Relaxed structures: Fm-3m LiCl(100) on R-3m RbLaSe2(11-20)

9 cells of LiCl(100) on 2 of RbLaSe2(11-20), with [01-3] along [1-10-1]; the film is strained by +3.4% and +0.9% in the plane and −1.2% along its normal. The learned potential PET-MAD placed the film on the substrate, for up to three pairs of terminations. DFT then relaxed up to 6 Å on each side of the interface, with the rest of the substrate held and the rest of the film rigid, and the same atoms of each slab alone.

The interface (72 Cl, 18 La, 72 Li, 18 Rb and 36 Se atoms), relaxed in r2SCAN+rVV10:
216
Lattice="2.565 7.8862 0 -12.8253 7.8862 0 0 0 51.84" pbc="T T F"
Rb -5.135 7.887 6.58
Rb 2.561 7.887 6.58
Se -7.867 5.492 6.744
Se -0.172 5.492 6.744
Se -10.094 10.279 6.739
Se -2.399 10.279 6.739
La -2.569 3.945 7.042
La -7.699 11.831 7.042
La -6.413 3.943 8.805
La 1.282 3.943 8.805
Rb -8.983 7.885 8.917
Rb -1.288 7.885 8.917
Se -1.266 2.266 8.957
Se -3.873 5.621 8.958
Se -6.396 10.152 8.957
Se -9.004 13.507 8.958
Rb 0 0 11.183
La -2.565 3.943 11.183
Se -7.695 5.558 11.183
Se 0 5.558 11.183
Rb -5.13 7.886 11.183
Se -10.26 10.215 11.183
Se -2.565 10.215 11.183
La -7.695 11.829 11.183
Se -1.283 2.329 13.404
La -6.413 3.943 13.404
La 1.283 3.943 13.404
Se -3.848 5.558 13.404
Rb -8.978 7.886 13.404
Rb -1.283 7.886 13.404
Se -6.413 10.215 13.404
Se -8.978 13.444 13.404
Rb 0 0 15.626
La -2.565 3.943 15.626
Se -7.695 5.558 15.626
Se 0 5.558 15.626
Rb -5.13 7.886 15.626
Se -10.26 10.215 15.626
Se -2.565 10.215 15.626
La -7.695 11.829 15.626
Se -1.283 2.329 17.847
La -6.413 3.943 17.847
La 1.283 3.943 17.847
Se -3.848 5.558 17.847
Rb -8.978 7.886 17.847
Rb -1.283 7.886 17.847
Se -6.413 10.215 17.847
Se -8.978 13.444 17.847
La -2.573 3.935 20.046
Se -0.009 5.54 20.036
Se -10.238 10.201 20.041
Se -2.566 10.214 20.049
Rb -10.252 15.756 20.032
Se -7.693 5.536 20.082
Rb -5.132 7.87 20.11
La -7.686 11.823 20.054
Se -1.277 2.254 22.224
Se -3.841 5.524 22.344
Rb -1.285 7.823 22.268
Se -6.408 10.185 22.337
La -11.546 11.8 22.282
La -3.831 11.79 22.331
Se -8.978 13.477 22.271
Rb -8.978 7.904 22.373
La -2.546 3.804 24.395
Se -0.108 5.468 24.392
Se -2.495 10.101 24.4
La -7.673 11.894 24.387
Se -7.679 5.541 24.499
Rb 2.462 7.918 24.522
Se -10.176 10.332 24.501
Rb -5.06 7.82 24.719
Li -11.082 12.375 25.701
Li -6.162 3.905 26.075
Cl -8.929 13.651 26.425
Cl -1.602 2.03 26.632
Li -8.526 6.587 26.814
Cl -3.875 4.607 26.894
Li -1.46 9.019 26.917
Cl -6.607 11.256 27.106
Cl -3.844 9.149 27.649
Li -1.103 4.322 27.729
Cl -6.352 6.734 27.694
Cl -1.282 6.727 27.7
Cl -9.074 8.892 27.694
Li -11.324 9.434 27.746
Li -8.966 11.452 27.772
Cl -11.53 11.716 27.835
Li -3.689 6.75 27.933
Li -6.331 9.067 27.954
Cl -1.333 3.876 30.106
Li -6.441 6.402 30.131
Li -1.217 6.707 30.115
Cl -11.638 9.017 30.081
Li -3.778 9.296 30.136
Cl -8.953 11.808 30.133
Li 1.253 4.12 30.228
Cl -9.031 6.425 30.169
Cl -3.848 6.498 30.242
Cl 1.303 6.565 30.22
Li -8.977 8.908 30.158
Cl -1.245 9.258 30.159
Cl -3.849 11.796 30.171
Li -1.348 1.236 30.284
Li -3.898 3.91 30.273
Cl -6.439 9.222 30.253
Li -6.354 11.799 30.263
Li -9.008 14.365 30.302
Cl -1.293 1.271 32.694
Cl -3.858 3.9 32.694
Li -1.293 3.9 32.694
Li -8.988 6.529 32.694
Cl -6.423 6.529 32.694
Li -3.858 6.529 32.694
Cl -1.293 6.529 32.694
Li 1.272 6.529 32.694
Li -11.553 9.157 32.694
Cl -8.988 9.157 32.694
Li -6.423 9.157 32.694
Cl -3.858 9.157 32.694
Li -1.293 9.157 32.694
Cl -11.553 11.786 32.694
Li -8.988 11.786 32.694
Cl -6.423 11.786 32.694
Li -3.858 11.786 32.694
Cl -8.988 14.415 32.694
Li -1.293 1.271 35.205
Li -3.858 3.9 35.205
Cl -1.293 3.9 35.205
Cl -8.988 6.529 35.205
Li -6.423 6.529 35.205
Cl -3.858 6.529 35.205
Li -1.293 6.529 35.205
Cl 1.272 6.529 35.205
Cl -11.553 9.157 35.205
Li -8.988 9.157 35.205
Cl -6.423 9.157 35.205
Li -3.858 9.157 35.205
Cl -1.293 9.157 35.205
Li -11.553 11.786 35.205
Cl -8.988 11.786 35.205
Li -6.423 11.786 35.205
Cl -3.858 11.786 35.205
Li -8.988 14.415 35.205
Cl -1.293 1.271 37.716
Cl -3.858 3.9 37.716
Li -1.293 3.9 37.716
Li -8.988 6.529 37.716
Cl -6.423 6.529 37.716
Li -3.858 6.529 37.716
Cl -1.293 6.529 37.716
Li 1.272 6.529 37.716
Li -11.553 9.157 37.716
Cl -8.988 9.157 37.716
Li -6.423 9.157 37.716
Cl -3.858 9.157 37.716
Li -1.293 9.157 37.716
Cl -11.553 11.786 37.716
Li -8.988 11.786 37.716
Cl -6.423 11.786 37.716
Li -3.858 11.786 37.716
Cl -8.988 14.415 37.716
Li -1.293 1.271 40.227
Li -3.858 3.9 40.227
Cl -1.293 3.9 40.227
Cl -8.988 6.529 40.227
Li -6.423 6.529 40.227
Cl -3.858 6.529 40.227
Li -1.293 6.529 40.227
Cl 1.272 6.529 40.227
Cl -11.553 9.157 40.227
Li -8.988 9.157 40.227
Cl -6.423 9.157 40.227
Li -3.858 9.157 40.227
Cl -1.293 9.157 40.227
Li -11.553 11.786 40.227
Cl -8.988 11.786 40.227
Li -6.423 11.786 40.227
Cl -3.858 11.786 40.227
Li -8.988 14.415 40.227
Cl -1.294 1.269 42.711
Cl -3.859 3.897 42.711
Cl -6.424 6.526 42.711
Cl -1.294 6.526 42.711
Cl -8.989 9.155 42.711
Cl -3.859 9.155 42.711
Cl -11.554 11.784 42.711
Cl -6.424 11.784 42.711
Cl -8.989 14.412 42.711
Li -1.283 3.909 42.774
Li -8.978 6.537 42.774
Li -3.848 6.537 42.774
Li 1.282 6.538 42.774
Li -11.543 9.166 42.774
Li -6.413 9.166 42.774
Li -1.283 9.166 42.774
Li -8.978 11.795 42.774
Li -3.848 11.795 42.774
Li -1.291 1.277 45.114
Li -3.856 3.905 45.114
Li -6.421 6.534 45.114
Li -1.291 6.534 45.114
Li -8.986 9.163 45.114
Li -3.856 9.163 45.114
Li -11.551 11.791 45.114
Li -6.421 11.792 45.114
Li -8.986 14.42 45.114
Cl -1.291 3.899 45.287
Cl -8.986 6.528 45.287
Cl -3.856 6.528 45.287
Cl 1.274 6.527 45.287
Cl -11.551 9.156 45.287
Cl -6.421 9.156 45.287
Cl -1.291 9.156 45.287
Cl -8.986 11.785 45.287
Cl -3.856 11.785 45.287

The slab of R-3m RbLaSe2(11-20) alone (18 La, 18 Rb and 36 Se atoms), relaxed in r2SCAN+rVV10:
72
Lattice="2.565 7.8862 0 -12.8253 7.8862 0 0 0 32" pbc="T T F"
Rb -5.135 7.887 6.967
Rb 2.561 7.887 6.967
Se -7.867 5.492 7.131
Se -0.172 5.492 7.131
Se -10.094 10.279 7.126
Se -2.399 10.279 7.126
La -2.569 3.945 7.429
La -7.699 11.831 7.429
La -6.413 3.943 9.191
La 1.282 3.943 9.191
Se -1.266 2.266 9.344
Se -3.873 5.621 9.345
Rb -8.983 7.885 9.303
Rb -1.288 7.885 9.303
Se -6.396 10.152 9.344
Se -9.004 13.507 9.345
Rb 0 0 11.569
La -2.565 3.943 11.569
Se -7.695 5.558 11.569
Se 0 5.558 11.569
Rb -5.13 7.886 11.569
Se -10.26 10.215 11.569
Se -2.565 10.215 11.569
La -7.695 11.829 11.569
Se -1.283 2.329 13.791
La -6.413 3.943 13.791
La 1.283 3.943 13.791
Se -3.848 5.558 13.791
Rb -8.978 7.886 13.791
Rb -1.283 7.886 13.791
Se -6.413 10.215 13.791
Se -8.978 13.444 13.791
Rb 0 0 16.012
La -2.565 3.943 16.012
Se -7.695 5.558 16.012
Se 0 5.558 16.012
Rb -5.13 7.886 16.012
Se -10.26 10.215 16.012
Se -2.565 10.215 16.012
La -7.695 11.829 16.012
Se -1.283 2.329 18.234
La -6.413 3.943 18.234
La 1.283 3.943 18.234
Se -3.848 5.558 18.234
Rb -8.978 7.886 18.234
Rb -1.283 7.886 18.234
Se -6.413 10.215 18.234
Se -8.978 13.444 18.234
La -2.564 3.944 20.394
Rb -12.823 7.886 20.419
Rb -5.13 7.887 20.419
La -7.694 11.83 20.395
Se -7.699 5.534 20.451
Se -0.003 5.534 20.451
Se -10.255 10.239 20.451
Se -2.56 10.239 20.451
Se -1.262 2.263 22.651
Se -3.866 5.625 22.651
Rb -8.977 7.888 22.7
Rb -1.281 7.888 22.694
Se -6.391 10.149 22.653
Se -8.996 13.511 22.653
La -6.412 3.944 22.798
La -11.541 11.829 22.798
La -2.564 3.944 24.587
La -7.694 11.83 24.589
Se -7.855 5.503 24.861
Se -0.162 5.505 24.859
Se -10.098 10.273 24.864
Se -2.402 10.271 24.863
Rb -5.121 7.888 25.024
Rb 2.552 7.881 25.023

The strained slab of Fm-3m LiCl(100) alone (72 Cl and 72 Li atoms), relaxed in r2SCAN+rVV10:
144
Lattice="2.565 7.8862 0 -12.8253 7.8862 0 0 0 30.72" pbc="T T F"
Cl -1.255 1.24 6.538
Cl -3.824 3.868 6.533
Cl -6.388 6.499 6.532
Cl -1.263 6.504 6.536
Cl -8.965 9.126 6.534
Cl -3.824 9.133 6.533
Cl -11.526 11.758 6.536
Cl -6.399 11.759 6.533
Cl -8.966 14.38 6.538
Li -1.257 3.902 6.716
Li -8.963 6.528 6.712
Li -3.81 6.543 6.713
Li 1.302 6.527 6.719
Li -11.527 9.146 6.718
Li -6.373 9.168 6.711
Li -1.245 9.171 6.719
Li -8.97 11.777 6.715
Li -3.815 11.798 6.718
Li -1.261 1.249 9.047
Li -3.828 3.886 9.042
Li -6.387 6.533 9.031
Li -1.267 6.504 9.043
Li -8.956 9.136 9.031
Li -3.825 9.146 9.042
Li -11.528 11.763 9.045
Li -6.401 11.768 9.039
Li -8.955 14.402 9.039
Cl -1.266 3.874 9.111
Cl -8.962 6.509 9.108
Cl -3.826 6.499 9.109
Cl 1.298 6.498 9.113
Cl -11.525 9.135 9.112
Cl -6.393 9.121 9.108
Cl -1.262 9.131 9.111
Cl -8.959 11.756 9.111
Cl -3.832 11.758 9.11
Cl -1.265 1.247 11.594
Cl -3.83 3.876 11.594
Li -1.265 3.876 11.594
Li -8.96 6.505 11.594
Cl -6.395 6.505 11.594
Li -3.83 6.505 11.594
Cl -1.265 6.505 11.594
Li 1.3 6.505 11.594
Li -11.525 9.133 11.594
Cl -8.96 9.133 11.594
Li -6.395 9.133 11.594
Cl -3.83 9.133 11.594
Li -1.265 9.133 11.594
Cl -11.525 11.762 11.594
Li -8.96 11.762 11.594
Cl -6.395 11.762 11.594
Li -3.83 11.762 11.594
Cl -8.96 14.391 11.594
Li -1.265 1.247 14.105
Li -3.83 3.876 14.105
Cl -1.265 3.876 14.105
Cl -8.96 6.505 14.105
Li -6.395 6.505 14.105
Cl -3.83 6.505 14.105
Li -1.265 6.505 14.105
Cl 1.3 6.505 14.105
Cl -11.525 9.133 14.105
Li -8.96 9.133 14.105
Cl -6.395 9.133 14.105
Li -3.83 9.133 14.105
Cl -1.265 9.133 14.105
Li -11.525 11.762 14.105
Cl -8.96 11.762 14.105
Li -6.395 11.762 14.105
Cl -3.83 11.762 14.105
Li -8.96 14.391 14.105
Cl -1.265 1.247 16.616
Cl -3.83 3.876 16.616
Li -1.265 3.876 16.616
Li -8.96 6.505 16.616
Cl -6.395 6.505 16.616
Li -3.83 6.505 16.616
Cl -1.265 6.505 16.616
Li 1.3 6.505 16.616
Li -11.525 9.133 16.616
Cl -8.96 9.133 16.616
Li -6.395 9.133 16.616
Cl -3.83 9.133 16.616
Li -1.265 9.133 16.616
Cl -11.525 11.762 16.616
Li -8.96 11.762 16.616
Cl -6.395 11.762 16.616
Li -3.83 11.762 16.616
Cl -8.96 14.391 16.616
Li -1.265 1.247 19.128
Li -3.83 3.876 19.128
Cl -1.265 3.876 19.128
Cl -8.96 6.505 19.128
Li -6.395 6.505 19.128
Cl -3.83 6.505 19.128
Li -1.265 6.505 19.128
Cl 1.3 6.505 19.128
Cl -11.525 9.133 19.128
Li -8.96 9.133 19.128
Cl -6.395 9.133 19.128
Li -3.83 9.133 19.128
Cl -1.265 9.133 19.128
Li -11.525 11.762 19.128
Cl -8.96 11.762 19.128
Li -6.395 11.762 19.128
Cl -3.83 11.762 19.128
Li -8.96 14.391 19.128
Cl -1.266 1.245 21.611
Cl -3.831 3.873 21.611
Cl -6.396 6.502 21.611
Cl -1.266 6.502 21.611
Cl -8.961 9.131 21.611
Cl -3.831 9.131 21.611
Cl -11.526 11.76 21.611
Cl -6.396 11.76 21.611
Cl -8.961 14.388 21.611
Li -1.255 3.885 21.675
Li -8.95 6.513 21.675
Li -3.82 6.513 21.675
Li 1.31 6.513 21.675
Li -11.515 9.142 21.675
Li -6.385 9.142 21.675
Li -1.255 9.142 21.675
Li -8.95 11.771 21.675
Li -3.82 11.771 21.675
Li -1.262 1.252 24.015
Li -3.828 3.881 24.015
Li -6.393 6.51 24.015
Li -1.263 6.51 24.015
Li -8.958 9.139 24.015
Li -3.828 9.139 24.015
Li -11.523 11.767 24.015
Li -6.393 11.767 24.015
Li -8.958 14.396 24.015
Cl -1.263 3.875 24.188
Cl -8.958 6.503 24.188
Cl -3.828 6.503 24.188
Cl 1.302 6.503 24.188
Cl -11.523 9.132 24.188
Cl -6.393 9.132 24.188
Cl -1.263 9.132 24.188
Cl -8.958 11.761 24.188
Cl -3.828 11.761 24.188
